Relaxed crystal structures

Ti3CN2 (Immm), relaxed in revTPSS:
{"group": "Immm", "cell": {"a": 3.011, "b": 4.252, "c": 9.047}, "sites": [["Ti", "2a", 0, 0, 0], ["Ti", "4i", 0, 0, 0.3353], ["C", "2d", 0.5, 0, 0.5], ["N", "4j", 0.5, 0, 0.1661]]}

Ti6Zn5In (P4/mmm), relaxed in r2SCAN:
{"group": "P4/mmm", "cell": {"a": 3.093, "c": 19.866}, "sites": [["In", "1a", 0, 0, 0], ["Zn", "2g", 0, 0, 0.1822], ["Zn", "2g", 0, 0, 0.3408], ["Zn", "1b", 0, 0, 0.5], ["Ti", "2h", 0.5, 0.5, 0.0993], ["Ti", "2h", 0.5, 0.5, 0.2613], ["Ti", "2h", 0.5, 0.5, 0.4203]]}
